In2SnP (P63/mmc)

In2SnP was modelled from Sc2SnN (P63/mmc; itself a constructed crystal) by replacing Sc by In, then replacing N by P.

How was it computed?
We optimised the atoms and lattice with plane-wave r2SCAN, keeping the symmetry. For comparison we relaxed it with the hybrid HSE06 and PBEsol.

Computing times, on virtual CPUs of a shared AMD EPYC server
Method | k-points | One run
r2SCAN | 12×12×2 | 46 s on 1 CPU
PBEsol | 12×12×2 | 38 s on 1 CPU
r2SCAN (second run) | 12×12×2 | 46 s on 2 CPUs
HSE06 | 10×10×2 | 34 s on 6 CPUs
One run is the wall time to compute the 8-atom cell from scratch, at fixed geometry with those k-points, plus any analysis of its bands, orbitals and charges, which differs between methods.

The cell's proportions changed by 22% as it relaxed. The formation energy's elemental references include orthorhombic P. HSE06 tends to make a metal's bands too wide and its moments too large, so a GGA is often nearer to measurement. The density of states is a broadened average over interpolated bands, and can be 20% or more from the value at the Fermi level itself.

Where are the atoms?
The crystal is hexagonal (P63/mmc). Its primitive cell in extended XYZ format, in Å:
8
Lattice="3.8897 0 0 -1.9449 3.3686 0 0 0 14.9958" pbc="T T T"
P 0 0 0
P 0 0 7.498
In 0 2.246 9.038
In 1.945 1.123 5.958
In 1.945 1.123 1.54
In 0 2.246 13.456
Sn 0 2.246 3.749
Sn 1.945 1.123 11.247

What does the calculation predict?
Property | Method and value
Formation energy (eV/atom) | r2SCAN gives −0.017, HSE06 gives 0.024, PBEsol gives −0.014
Volume per atom (Å³) | r2SCAN gives 24.56, HSE06 gives 24.49, PBEsol gives 23.94
Bulk modulus (GPa) | HSE06 gives 54, PBEsol gives 56
Density of states at E_F (states/eV per atom) | r2SCAN gives 0.39, HSE06 gives 0.35, PBEsol gives 0.38
Highest phonon at Γ (cm⁻¹) | PBEsol gives 194

It has no band gap in r2SCAN, and the states at the Fermi level are mainly Sn p and In p. It has none in HSE06 either.

What is known of its stability?
At 0 K, PBEsol finds no imaginary vibration at the zone centre, though the machine-learned potential MACE-MPA-0 finds it unstable, with imaginary vibration in a supercell of 32 atoms (down to 30i cm⁻¹).